Relaxed point defects in TiPt5Ga (P4/mmm)

Each is one defect in a periodic cell, named by the atoms that it adds and removes. Nearby atoms may have rearranged, and its site needn't be the most stable one. Unless it was free, the lattice is the bulk crystal's, which may come from another functional.

One Ti vacancy (Ga8Pt40Ti7), relaxed in r2SCAN:
55
Lattice="0 -7.875 7.0827 -7.875 0 7.0827 -15.75 -15.75 14.1654" pbc="T T T"
Pt -1.963 -3.936 5.139
Pt -3.936 -1.963 5.139
Ti -7.875 -7.875 7.083
Ti -3.905 -7.875 7.083
Pt -5.893 -5.893 7.083
Pt -1.979 -5.896 7.083
Ti -7.875 -3.905 7.083
Ti -3.937 -3.937 7.083
Pt -5.896 -1.979 7.083
Pt -7.875 -9.838 8.998
Pt -3.939 -9.837 9.027
Pt -9.838 -7.875 8.998
Pt -5.912 -7.875 8.998
Pt -7.875 -5.912 8.998
Pt -9.837 -3.939 9.027
Ga -9.825 -9.825 10.635
Ga -5.925 -9.825 10.635
Ga -9.825 -5.925 10.635
Ga -5.925 -5.925 10.635
Pt -9.837 -11.814 12.221
Pt -5.912 -11.814 12.221
Pt -11.814 -9.837 12.221
Pt -11.814 -5.912 12.221
Pt -7.875 -9.83 12.265
Pt -9.83 -7.875 12.265
Pt -5.92 -7.875 12.265
Pt -7.875 -5.92 12.265
Ti -11.845 -15.75 14.165
Pt -13.771 -13.771 14.165
Pt -9.857 -13.768 14.165
Ti -15.75 -11.845 14.165
Ti -11.812 -11.812 14.165
Pt -13.768 -9.857 14.165
Pt -9.854 -9.854 14.165
Pt -15.75 -17.705 16.066
Pt -11.811 -17.712 16.11
Pt -17.705 -15.75 16.066
Pt -13.795 -15.75 16.066
Pt -15.75 -13.795 16.066
Pt -11.811 -13.787 16.11
Pt -17.712 -11.811 16.11
Pt -13.787 -11.811 16.11
Ga -17.7 -17.7 17.695
Ga -13.8 -17.7 17.695
Ga -17.7 -13.8 17.695
Ga -13.8 -13.8 17.695
Pt -13.787 -19.686 19.304
Pt -15.75 -17.713 19.332
Pt -17.713 -15.75 19.332
Pt -13.787 -15.75 19.332
Pt -19.686 -13.787 19.304
Pt -15.75 -13.787 19.332
Pt -17.732 -17.732 21.248
Pt -19.689 -21.662 23.192
Pt -21.662 -19.689 23.192

One Pt vacancy (Ga8Pt39Ti8), relaxed in r2SCAN:
55
Lattice="0 -7.875 7.0827 -7.875 0 7.0827 -15.75 -15.75 14.1654" pbc="T T T"
Ga -1.969 -1.969 3.541
Pt -1.959 -3.943 5.152
Pt -3.943 -1.959 5.152
Pt -5.906 -5.906 7.083
Pt -7.869 -9.853 9.014
Pt -3.943 -9.853 9.014
Pt -9.853 -7.869 9.014
Pt -5.906 -7.873 9.006
Pt -7.873 -5.906 9.006
Pt -9.853 -3.943 9.014
Ga -9.844 -9.844 10.624
Ga -5.906 -9.844 10.624
Ga -9.844 -5.906 10.624
Pt -9.853 -11.818 12.234
Pt -5.906 -11.814 12.243
Pt -11.818 -9.853 12.234
Pt -7.869 -9.834 12.234
Pt -9.834 -7.869 12.234
Pt -11.814 -5.906 12.243
Pt -5.906 -7.836 12.301
Pt -7.836 -5.906 12.301
Ti -15.729 -15.729 14.165
Ti -11.834 -15.729 14.165
Pt -9.85 -13.781 14.165
Ti -15.729 -11.834 14.165
Ti -11.834 -11.834 14.165
Ti -7.877 -11.81 14.165
Pt -13.781 -9.85 14.165
Pt -9.844 -9.844 14.165
Ti -11.81 -7.877 14.165
Pt -13.781 -15.711 16.03
Pt -15.711 -13.781 16.03
Pt -11.851 -13.781 16.03
Pt -13.781 -11.851 16.03
Pt -15.744 -17.709 16.096
Pt -11.818 -17.709 16.096
Pt -17.709 -15.744 16.096
Pt -17.709 -11.818 16.096
Ga -13.781 -17.719 17.707
Ga -17.719 -13.781 17.707
Ga -13.781 -13.781 17.691
Pt -15.744 -17.728 19.317
Pt -17.728 -15.744 19.317
Pt -13.781 -15.748 19.325
Pt -15.748 -13.781 19.325
Pt -13.781 -19.726 19.384
Pt -19.726 -13.781 19.384
Pt -17.712 -21.656 21.248
Ti -19.685 -19.685 21.248
Pt -21.656 -17.712 21.248
Pt -17.719 -17.719 21.248
Ti -15.752 -15.752 21.248
Pt -19.689 -21.656 23.171
Pt -21.656 -19.689 23.171
Ga -21.656 -21.656 24.805

One Ga vacancy (Ga7Pt40Ti8), relaxed in r2SCAN:
55
Lattice="0 -7.875 7.0827 -7.875 0 7.0827 -15.75 -15.75 14.1654" pbc="T T T"
Ga -1.969 -1.969 3.541
Pt -1.971 -3.941 5.157
Pt -3.941 -1.971 5.157
Ti -3.95 -3.95 7.034
Pt -5.906 -5.906 7.054
Pt -1.969 -5.906 7.083
Pt -5.906 -1.969 7.083
Pt -7.872 -9.846 9.009
Pt -3.941 -9.846 9.009
Pt -9.846 -7.872 9.009
Pt -5.906 -7.874 8.998
Pt -7.874 -5.906 8.998
Pt -9.846 -3.941 9.009
Ga -9.844 -9.844 10.624
Ga -5.906 -9.845 10.624
Ga -9.845 -5.906 10.624
Ga -5.906 -5.906 10.624
Pt -5.906 -11.856 12.174
Pt -9.841 -11.816 12.239
Pt -11.816 -9.841 12.239
Pt -7.872 -9.846 12.239
Pt -9.846 -7.872 12.239
Pt -11.856 -5.906 12.174
Pt -5.906 -7.874 12.25
Pt -7.874 -5.906 12.25
Ti -7.862 -11.825 14.117
Ti -11.825 -7.862 14.117
Ti -15.737 -15.737 14.214
Ti -11.825 -15.737 14.214
Pt -13.781 -13.781 14.194
Pt -9.844 -13.781 14.165
Ti -15.737 -11.825 14.214
Ti -11.825 -11.825 14.214
Pt -13.781 -9.844 14.165
Pt -9.844 -9.844 14.165
Pt -15.747 -17.716 16.091
Pt -11.816 -17.716 16.091
Pt -17.716 -15.747 16.091
Pt -17.716 -11.816 16.091
Pt -13.781 -15.706 16.157
Pt -15.706 -13.781 16.157
Pt -11.856 -13.781 16.157
Pt -13.781 -11.856 16.157
Ga -13.781 -17.717 17.707
Ga -17.717 -13.781 17.707
Pt -13.781 -19.689 19.333
Pt -15.747 -17.716 19.322
Pt -17.716 -15.747 19.322
Pt -13.781 -15.706 19.257
Pt -19.689 -13.781 19.333
Pt -15.706 -13.781 19.257
Pt -17.719 -17.719 21.248
Ti -15.737 -15.737 21.2
Pt -19.689 -21.656 23.163
Pt -21.656 -19.689 23.163
